Relaxed structures: P-6m2 GaSe(0001) on P63mc CdS(11-20)

4 cells of GaSe(0001) on 1 of CdS(11-20), with [10-10] along [0001]; the film is strained by +3.8% and −4.4% in the plane and +0.2% along its normal. The learned potential PET-MAD placed the film on the substrate, for up to three pairs of terminations. DFT then relaxed up to 6 Å on each side of the interface, with the rest of the substrate held and the rest of the film rigid, and the same atoms of each slab alone.

The interface (18 Cd, 32 Ga, 18 S and 32 Se atoms), relaxed in r2SCAN+rVV10:
100
Lattice="6.7608 0 0 0 7.1867 0 0 0 64" pbc="T T F"
S 0.743 2.268 7.668
S 4.123 4.918 7.672
Cd 3.047 2.802 8.286
Cd 6.428 4.382 8.286
Cd 6.753 1.165 9.789
Cd 3.371 6.02 9.793
S 4.187 1.238 9.889
S 0.806 5.948 9.889
S 0.809 2.373 11.911
S 4.19 4.813 11.912
Cd 3.357 2.417 11.982
Cd 6.738 4.767 11.982
Cd 0.003 1.198 14.008
S 4.223 1.198 14.008
S 0.842 5.989 14.008
Cd 3.383 5.989 14.008
S 0.842 2.396 16.083
Cd 3.383 2.396 16.083
Cd 0.003 4.791 16.083
S 4.223 4.791 16.083
Cd 0.003 1.198 18.157
S 4.223 1.198 18.157
S 0.842 5.989 18.157
Cd 3.383 5.989 18.157
S 0.817 2.372 20.244
Cd 3.361 2.407 20.199
S 4.198 4.804 20.239
Cd 6.742 4.769 20.192
S 4.182 1.227 22.293
Cd 6.736 1.15 22.333
S 0.804 5.939 22.291
Cd 3.358 6.013 22.334
Cd 6.46 4.393 23.942
Cd 3.078 2.762 23.958
S 0.74 2.235 24.454
S 4.126 4.922 24.451
Se 6.115 0.776 27.467
Se 2.771 2.586 27.476
Se 6.147 4.392 27.479
Se 2.731 6.2 27.474
Ga 3.932 0.785 28.646
Ga 0.543 2.572 28.614
Ga 3.924 4.404 28.619
Ga 0.548 6.193 28.65
Ga 3.921 0.792 31.07
Ga 0.543 2.586 31.055
Ga 3.923 4.387 31.057
Ga 0.54 6.182 31.071
Se 6.127 0.792 32.222
Se 2.747 2.588 32.222
Se 6.127 4.385 32.222
Se 2.747 6.182 32.222
Se 1.592 0.796 35.504
Se 4.972 2.592 35.504
Se 1.592 4.389 35.504
Se 4.972 6.186 35.504
Ga 6.149 0.795 36.665
Ga 2.768 2.592 36.665
Ga 6.149 4.389 36.665
Ga 2.768 6.185 36.665
Ga 6.15 0.794 39.096
Ga 2.769 2.591 39.096
Ga 6.15 4.388 39.096
Ga 2.769 6.184 39.096
Se 1.594 0.795 40.257
Se 4.974 2.592 40.257
Se 1.594 4.389 40.257
Se 4.974 6.185 40.257
Se 6.126 0.794 43.538
Se 2.745 2.591 43.538
Se 6.126 4.388 43.538
Se 2.745 6.185 43.538
Ga 3.919 0.794 44.698
Ga 0.539 2.591 44.698
Ga 3.919 4.387 44.698
Ga 0.539 6.184 44.698
Ga 3.919 0.791 47.127
Ga 0.539 2.588 47.127
Ga 3.919 4.385 47.127
Ga 0.539 6.181 47.127
Se 6.127 0.792 48.288
Se 2.747 2.588 48.288
Se 6.127 4.385 48.288
Se 2.747 6.182 48.288
Se 1.592 0.796 51.57
Se 4.972 2.592 51.57
Se 1.592 4.389 51.57
Se 4.972 6.186 51.57
Ga 6.149 0.795 52.73
Ga 2.769 2.591 52.73
Ga 6.149 4.388 52.73
Ga 2.769 6.185 52.73
Ga 6.15 0.793 55.169
Ga 2.77 2.59 55.169
Ga 6.15 4.387 55.169
Ga 2.77 6.184 55.169
Se 1.594 0.795 56.333
Se 4.974 2.591 56.333
Se 1.594 4.388 56.333
Se 4.974 6.185 56.333

The strained slab of P-6m2 GaSe(0001) alone (32 Ga and 32 Se atoms), relaxed in r2SCAN+rVV10:
64
Lattice="6.7608 0 0 0 7.1867 0 0 0 43.2" pbc="T T F"
Se 6.122 0.788 7.164
Se 2.741 2.586 7.164
Se 6.122 4.38 7.164
Se 2.741 6.178 7.164
Ga 3.916 0.788 8.326
Ga 0.536 2.583 8.327
Ga 3.916 4.381 8.327
Ga 0.535 6.176 8.327
Ga 3.919 0.787 10.763
Ga 0.54 2.583 10.765
Ga 3.92 4.38 10.764
Ga 0.539 6.177 10.764
Se 6.123 0.788 11.925
Se 2.743 2.585 11.925
Se 6.123 4.381 11.925
Se 2.743 6.178 11.925
Se 1.588 0.792 15.207
Se 4.968 2.589 15.207
Se 1.588 4.385 15.207
Se 4.968 6.182 15.207
Ga 6.145 0.791 16.368
Ga 2.764 2.588 16.368
Ga 6.145 4.385 16.368
Ga 2.764 6.181 16.368
Ga 6.146 0.791 18.799
Ga 2.766 2.587 18.799
Ga 6.146 4.384 18.799
Ga 2.766 6.181 18.799
Se 1.59 0.791 19.961
Se 4.97 2.588 19.961
Se 1.59 4.385 19.961
Se 4.97 6.181 19.961
Se 6.122 0.791 23.241
Se 2.741 2.587 23.241
Se 6.122 4.384 23.241
Se 2.741 6.181 23.241
Ga 3.915 0.79 24.401
Ga 0.535 2.587 24.401
Ga 3.915 4.384 24.401
Ga 0.535 6.18 24.401
Ga 3.916 0.787 26.831
Ga 0.535 2.584 26.831
Ga 3.916 4.381 26.831
Ga 0.535 6.177 26.831
Se 6.123 0.788 27.991
Se 2.743 2.585 27.991
Se 6.123 4.381 27.991
Se 2.743 6.178 27.991
Se 1.588 0.792 31.273
Se 4.968 2.589 31.273
Se 1.588 4.385 31.273
Se 4.968 6.182 31.273
Ga 6.146 0.791 32.433
Ga 2.765 2.588 32.433
Ga 6.146 4.384 32.433
Ga 2.765 6.181 32.433
Ga 6.147 0.79 34.872
Ga 2.766 2.586 34.872
Ga 6.147 4.383 34.872
Ga 2.766 6.18 34.872
Se 1.59 0.791 36.036
Se 4.97 2.587 36.036
Se 1.59 4.384 36.036
Se 4.97 6.181 36.036

The interface (18 Cd, 32 Ga, 18 S and 32 Se atoms), relaxed in r2SCAN+rVV10:
100
Lattice="6.7608 0 0 0 7.1867 0 0 0 64" pbc="T T F"
S 0.743 2.268 7.654
S 4.123 4.918 7.658
Cd 3.047 2.802 8.273
Cd 6.428 4.382 8.272
Cd 6.753 1.165 9.775
Cd 3.371 6.02 9.779
S 4.187 1.238 9.876
S 0.806 5.948 9.875
S 0.809 2.373 11.897
S 4.19 4.813 11.899
Cd 3.357 2.417 11.969
Cd 6.738 4.767 11.969
Cd 0.003 1.198 13.994
S 4.223 1.198 13.994
S 0.842 5.989 13.994
Cd 3.383 5.989 13.994
S 0.842 2.396 16.069
Cd 3.383 2.396 16.069
Cd 0.003 4.791 16.069
S 4.223 4.791 16.069
Cd 0.003 1.198 18.144
S 4.223 1.198 18.144
S 0.842 5.989 18.144
Cd 3.383 5.989 18.144
S 0.831 2.38 20.225
Cd 3.376 2.417 20.185
S 4.211 4.815 20.229
Cd 6.756 4.778 20.191
Cd 0.009 1.172 22.328
S 4.214 1.245 22.279
S 0.831 5.957 22.281
Cd 3.387 6.033 22.326
Cd 3.12 2.791 23.937
Cd 6.497 4.423 23.952
S 0.785 2.263 24.443
S 4.159 4.95 24.447
Se 6.226 0.964 27.485
Se 2.88 2.772 27.484
Se 6.264 4.581 27.481
Se 2.849 6.389 27.479
Ga 0.657 2.762 28.625
Ga 4.038 4.591 28.622
Ga 4.042 0.973 28.659
Ga 0.665 6.38 28.656
Ga 4.041 0.983 31.08
Ga 0.664 2.778 31.064
Ga 4.045 4.578 31.063
Ga 0.662 6.373 31.079
Se 6.247 0.983 32.231
Se 2.867 2.78 32.231
Se 6.247 4.576 32.231
Se 2.867 6.373 32.231
Se 4.018 0.982 35.512
Se 0.638 2.779 35.512
Se 4.018 4.576 35.512
Se 0.638 6.372 35.512
Ga 1.812 0.982 36.672
Ga 5.192 2.778 36.672
Ga 1.812 4.575 36.672
Ga 5.192 6.372 36.672
Ga 1.812 0.979 39.101
Ga 5.192 2.776 39.101
Ga 1.812 4.572 39.101
Ga 5.192 6.369 39.101
Se 4.02 0.98 40.262
Se 0.639 2.776 40.262
Se 4.02 4.573 40.262
Se 0.639 6.37 40.262
Se 6.245 0.983 43.544
Se 2.865 2.78 43.544
Se 6.245 4.577 43.544
Se 2.865 6.373 43.544
Ga 4.041 0.983 44.704
Ga 0.661 2.78 44.704
Ga 4.041 4.576 44.704
Ga 0.661 6.373 44.704
Ga 4.042 0.982 47.135
Ga 0.662 2.779 47.135
Ga 4.042 4.576 47.135
Ga 0.662 6.372 47.135
Se 6.247 0.983 48.297
Se 2.867 2.78 48.297
Se 6.247 4.576 48.297
Se 2.867 6.373 48.297
Se 4.018 0.982 51.578
Se 0.638 2.779 51.578
Se 4.018 4.576 51.578
Se 0.638 6.372 51.578
Ga 1.814 0.982 52.739
Ga 5.195 2.778 52.739
Ga 1.814 4.575 52.739
Ga 5.195 6.372 52.739
Ga 1.818 0.98 55.178
Ga 5.199 2.777 55.178
Ga 1.818 4.573 55.178
Ga 5.199 6.37 55.178
Se 4.022 0.981 56.341
Se 0.642 2.778 56.341
Se 4.022 4.574 56.341
Se 0.642 6.371 56.341

The strained slab of P-6m2 GaSe(0001) alone (32 Ga and 32 Se atoms), relaxed in r2SCAN+rVV10:
64
Lattice="6.7608 0 0 0 7.1867 0 0 0 43.2" pbc="T T F"
Se 6.249 0.988 7.165
Se 2.869 2.783 7.164
Se 6.249 4.58 7.165
Se 2.868 6.377 7.164
Ga 4.043 0.986 8.327
Ga 0.663 2.783 8.327
Ga 4.042 4.58 8.327
Ga 0.662 6.376 8.327
Ga 4.05 0.987 10.764
Ga 0.669 2.782 10.764
Ga 4.05 4.58 10.764
Ga 0.669 6.376 10.764
Se 6.253 0.988 11.926
Se 2.872 2.784 11.926
Se 6.253 4.581 11.926
Se 2.872 6.378 11.926
Se 4.024 0.987 15.207
Se 0.643 2.784 15.207
Se 4.024 4.58 15.207
Se 0.643 6.377 15.207
Ga 1.817 0.987 16.367
Ga 5.198 2.783 16.367
Ga 1.817 4.58 16.367
Ga 5.198 6.377 16.367
Ga 1.817 0.984 18.796
Ga 5.198 2.78 18.796
Ga 1.817 4.577 18.796
Ga 5.198 6.374 18.796
Se 4.025 0.984 19.956
Se 0.645 2.781 19.956
Se 4.025 4.578 19.956
Se 0.645 6.374 19.956
Se 6.25 0.988 23.238
Se 2.87 2.785 23.238
Se 6.25 4.581 23.238
Se 2.87 6.378 23.238
Ga 4.047 0.988 24.399
Ga 0.666 2.784 24.399
Ga 4.047 4.581 24.399
Ga 0.666 6.378 24.399
Ga 4.048 0.987 26.83
Ga 0.667 2.784 26.83
Ga 4.048 4.58 26.83
Ga 0.667 6.377 26.83
Se 6.253 0.988 27.992
Se 2.872 2.784 27.992
Se 6.253 4.581 27.992
Se 2.872 6.378 27.992
Se 4.024 0.987 31.273
Se 0.643 2.784 31.273
Se 4.024 4.58 31.273
Se 0.643 6.377 31.273
Ga 1.819 0.986 32.434
Ga 5.2 2.783 32.434
Ga 1.819 4.58 32.434
Ga 5.2 6.376 32.434
Ga 1.823 0.985 34.873
Ga 5.204 2.781 34.873
Ga 1.823 4.578 34.873
Ga 5.204 6.375 34.873
Se 4.027 0.986 36.036
Se 0.647 2.782 36.036
Se 4.027 4.579 36.036
Se 0.647 6.376 36.036
